Relaxed crystal structures

HgCd2SeS2 (Cmc21), relaxed in HSE06+D3:
{"group": "Cmc2_1", "cell": {"a": 12.513, "b": 7.22, "c": 6.82}, "sites": [["Hg", "4a", 0, 0.1769, 0], ["Cd", "8b", 0.1721, 0.3382, 0.4833], ["Se", "4a", 0, 0.1713, 0.6129], ["S", "8b", 0.1693, 0.3362, 0.1143]]}

Cu2SiSeS2 (Cmc21), relaxed in HSE06+D3:
{"group": "Cmc2_1", "cell": {"a": 10.947, "b": 6.44, "c": 6.148}, "sites": [["Si", "4a", 0, 0.1775, 0], ["Cu", "8b", 0.1709, 0.3461, 0.4562], ["Se", "4a", 0, 0.1613, 0.6197], ["S", "8b", 0.1618, 0.3244, 0.0895]]}

B3AsP2 (Cmc21), relaxed in HSE06+D3:
{"group": "Cmc2_1", "cell": {"a": 9.629, "b": 5.559, "c": 5.319}, "sites": [["B", "4a", 0, 0.1802, 0.007], ["B", "8b", 0.1732, 0.3393, 0.4892], ["As", "4a", 0, 0.1693, 0.6226], ["P", "8b", 0.1682, 0.3354, 0.12]]}

B3As2P (Cmc21), relaxed in HSE06+D3:
{"group": "Cmc2_1", "cell": {"a": 9.8, "b": 5.658, "c": 5.409}, "sites": [["B", "4a", 0, 0.1543, 0], ["B", "8b", 0.1603, 0.3265, 0.5177], ["P", "4a", 0, 0.163, 0.6359], ["As", "8b", 0.1651, 0.3321, 0.1384]]}

B3P2N (Cmc21), relaxed in HSE06+D3:
{"group": "Cmc2_1", "cell": {"a": 8.896, "b": 5.106, "c": 4.873}, "sites": [["B", "4a", 0, 0.1301, 0], ["B", "8b", 0.1423, 0.2968, 0.5582], ["N", "4a", 0, 0.1432, 0.6583], ["P", "8b", 0.1619, 0.3377, 0.1644]]}

SiB2CP2 (Cmc21), relaxed in HSE06+D3:
{"group": "Cmc2_1", "cell": {"a": 9.35, "b": 5.402, "c": 5.158}, "sites": [["C", "4a", 0, 0.1718, 0], ["B", "8b", 0.17, 0.3381, 0.4839], ["Si", "4a", 0, 0.1601, 0.6257], ["P", "8b", 0.1633, 0.3279, 0.1098]]}

GeSi2C3 (Cmc21), relaxed in HSE06+D3:
{"group": "Cmc2_1", "cell": {"a": 9.288, "b": 5.361, "c": 5.084}, "sites": [["C", "4a", 0, 0.1783, 0.007], ["C", "8b", 0.1726, 0.3394, 0.4893], ["Ge", "4a", 0, 0.17, 0.6211], ["Si", "8b", 0.1683, 0.3347, 0.1191]]}

Ga3AsP2 (Cmc21), relaxed in HSE06+D3:
{"group": "Cmc2_1", "cell": {"a": 11.562, "b": 6.675, "c": 6.357}, "sites": [["Ga", "4a", 0, 0.1757, 0], ["Ga", "8b", 0.1711, 0.3375, 0.4876], ["As", "4a", 0, 0.1691, 0.6184], ["P", "8b", 0.168, 0.3349, 0.1179]]}

B3AsP2 (Cc), relaxed in HSE06+D3:
{"group": "Cc", "cell": {"a": 5.587, "b": 9.68, "c": 5.586, "beta": 109.44}, "sites": [["P", "4a", 0.0012, 0.083, 0.0002], ["P", "4a", 0, 0.248, 0.5], ["As", "4a", 0.0001, 0.4153, -0.0009], ["B", "4a", 0.3674, 0.0899, 0.1153], ["B", "4a", 0.3877, 0.4172, 0.1299], ["B", "4a", 0.371, 0.2568, 0.6288]]}

B3AsP2 (Imm2), relaxed in HSE06+D3:
{"group": "Imm2", "cell": {"a": 9.676, "b": 3.226, "c": 4.565}, "sites": [["As", "2a", 0, 0, 0], ["P", "4c", 0.3323, 0, -0.0019], ["B", "2b", 0, 0.5, 0.2662], ["B", "4c", 0.3273, 0.5, 0.2401]]}
